Relaxed surfaces of PrPtGa2 (Cmcm)

Miller indices refer to the conventional cell with roughly a = 4.3 Å, b = 10.8 Å, c = 6.8 Å. A slab's termination, or an adsorbate's site, needn't be the most stable one. Unless it was free, the lattice is the bulk crystal's, which may come from another functional.

A (010) slab (8 Ga, 4 Pr and 4 Pt atoms), relaxed in RPBE:
16
Lattice="4.4426 0 0 0 6.9163 0 0 0 24.7371" pbc="T T F"
Pr 0 5.187 8.012
Ga 2.221 0.412 8.471
Ga 2.221 3.046 8.471
Pt 0 1.729 9.197
Pt 2.221 5.187 10.217
Ga 0 3.822 10.869
Ga 0 6.552 10.869
Pr 2.221 1.729 11.547
Pr 2.221 5.187 13.19
Ga 0 0.364 13.868
Ga 0 3.094 13.868
Pt 2.221 1.729 14.52
Pt 0 5.187 15.541
Ga 2.221 3.87 16.267
Ga 2.221 6.504 16.267
Pr 0 1.729 16.726

A (010) slab with C added as an adsorbate (1 C, 16 Ga, 8 Pr and 8 Pt atoms), relaxed in RPBE with the first 16 atoms held:
33
Lattice="4.4426 6.9163 0 -4.4426 6.9163 0 0 0 24.7371" pbc="T T F"
Pr 0 5.187 6.762
Pr 0 12.103 6.762
Ga -2.221 7.328 7.221
Ga 2.221 7.328 7.221
Ga -2.221 9.962 7.221
Ga 2.221 9.962 7.221
Pt 0 1.729 7.947
Pt 0 8.645 7.947
Pt -2.221 5.187 8.967
Pt 2.221 5.187 8.967
Ga 0 3.822 9.619
Ga 0 6.552 9.619
Ga 0 10.738 9.619
Ga 0 13.469 9.619
Pr -2.221 8.645 10.297
Pr 2.221 8.645 10.297
Pr 2.221 5.15 11.984
Pr -2.221 5.225 11.984
Ga -0.025 0.36 12.661
Ga -0.025 3.099 12.661
Ga 0.025 7.276 12.66
Ga 0.025 10.015 12.66
Pt -2.222 8.646 13.195
Pt 2.221 8.645 13.216
Pt -0.001 5.188 14.402
Pt -0.001 12.103 14.402
Ga -2.222 3.687 14.951
Ga 2.221 6.688 14.951
Ga 2.221 4.084 15.302
Ga -2.222 6.291 15.302
Pr 0.208 1.73 15.581
Pr -0.21 8.646 15.581
C 2.221 8.646 15.745

A (010) slab with C added as an adsorbate (1 C, 16 Ga, 8 Pr and 8 Pt atoms), relaxed in RPBE with the first 16 atoms held:
33
Lattice="4.4426 6.9163 0 -4.4426 6.9163 0 0 0 24.7371" pbc="T T F"
Pr 0 5.187 6.762
Pr 0 12.103 6.762
Ga -2.221 7.328 7.221
Ga 2.221 7.328 7.221
Ga -2.221 9.962 7.221
Ga 2.221 9.962 7.221
Pt 0 1.729 7.947
Pt 0 8.645 7.947
Pt -2.221 5.187 8.967
Pt 2.221 5.187 8.967
Ga 0 3.822 9.619
Ga 0 6.552 9.619
Ga 0 10.738 9.619
Ga 0 13.469 9.619
Pr -2.221 8.645 10.297
Pr 2.221 8.645 10.297
Pr -2.191 5.187 11.832
Pr 2.14 5.186 12.302
Ga -0.068 3.056 12.505
Ga -0.067 7.318 12.504
Ga 0.087 0.427 12.559
Ga 0.086 9.947 12.558
Pt 2.27 8.493 13.295
Pt -2.173 8.798 13.295
Pt 0.175 12.102 14.065
Pt -0.352 5.188 14.317
Ga -2.384 6.674 14.89
Ga 2.06 10.618 14.89
C 1.531 5.187 15.189
Ga 2.992 6.651 15.396
Ga -1.449 10.644 15.404
Pr 0.31 2.402 15.51
Pr 0.307 7.977 15.509

A (010) slab (16 Ga, 8 Pr and 8 Pt atoms), relaxed in RPBE with the first 16 atoms held:
32
Lattice="4.4426 6.9163 0 -4.4426 6.9163 0 0 0 24.7371" pbc="T T F"
Pr 0 5.187 6.762
Pr 0 12.103 6.762
Ga -2.221 7.328 7.221
Ga 2.221 7.328 7.221
Ga -2.221 9.962 7.221
Ga 2.221 9.962 7.221
Pt 0 1.729 7.947
Pt 0 8.645 7.947
Pt -2.221 5.187 8.967
Pt 2.221 5.187 8.967
Ga 0 3.822 9.619
Ga 0 6.552 9.619
Ga 0 10.738 9.619
Ga 0 13.469 9.619
Pr -2.221 8.645 10.297
Pr 2.221 8.645 10.297
Pr -2.221 5.187 11.935
Pr 2.221 5.187 11.935
Ga 0 0.365 12.61
Ga 0 3.094 12.61
Ga 0 7.281 12.61
Ga 0 10.01 12.61
Pt -2.221 8.645 13.268
Pt 2.221 8.645 13.268
Pt 0 5.187 14.286
Pt 0 12.103 14.286
Ga -2.221 3.87 15.009
Ga 2.221 3.87 15.01
Ga -2.221 6.504 15.01
Ga 2.221 6.505 15.009
Pr 0 1.729 15.47
Pr 0 8.645 15.47

A (010) slab with CO added as an adsorbate (1 C, 16 Ga, 1 O, 8 Pr and 8 Pt atoms), relaxed in RPBE with the first 16 atoms held:
34
Lattice="4.4426 6.9163 0 -4.4426 6.9163 0 0 0 24.7371" pbc="T T F"
Pr 0 5.187 6.762
Pr 0 12.103 6.762
Ga -2.221 7.328 7.221
Ga 2.221 7.328 7.221
Ga -2.221 9.962 7.221
Ga 2.221 9.962 7.221
Pt 0 1.729 7.947
Pt 0 8.645 7.947
Pt -2.221 5.187 8.967
Pt 2.221 5.187 8.967
Ga 0 3.822 9.619
Ga 0 6.552 9.619
Ga 0 10.738 9.619
Ga 0 13.469 9.619
Pr -2.221 8.645 10.297
Pr 2.221 8.645 10.297
Pr -2.226 5.19 11.93
Pr 2.218 5.183 11.93
Ga -0.001 0.374 12.695
Ga -0.001 3.083 12.695
Ga -0.001 7.288 12.669
Ga -0.001 10.002 12.671
Pt -2.219 8.645 13.275
Pt 2.216 8.644 13.262
Pt -0.01 5.196 14.327
Pt -0.01 12.093 14.328
Ga 2.188 3.829 14.998
Ga -2.222 3.867 14.953
Ga -2.254 6.544 14.994
Ga 2.22 6.506 14.951
Pr 0.019 8.644 15.626
Pr -0.119 1.727 15.7
C 2.317 8.644 17.252
O 1.342 8.644 17.955
